Relaxed point defects in NiLi2Si3 (P63/mmc)

Each is one defect in a periodic cell, named by the atoms that it adds and removes. Nearby atoms may have rearranged, and its site needn't be the most stable one. Unless it was free, the lattice is the bulk crystal's, which may come from another functional.

One interstitial H atom (HLi4Ni2Si6), relaxed in r2SCAN with the lattice free:
13
Lattice="-2.452 -4.3963 -0.0843 -4.9595 0.0317 -0.0082 -0.0119 -0.1376 -7.5295" pbc="T T T"
Ni -4.985 -0.304 -7.511
Li -4.969 -3.169 -7.05
H -2.141 -3.285 -7.026
Si -3.747 -0.978 -5.567
Si -1.298 -0.917 -5.56
Si -2.543 -3.029 -5.455
Li -5.012 -3.103 -4.236
Ni -4.973 -0.166 -3.712
Li -2.481 -1.549 -3.175
Si -6.172 -3.802 -1.928
Si -3.729 -3.8 -1.913
Si -4.964 -1.656 -1.857
Li -2.508 -1.425 -0.416
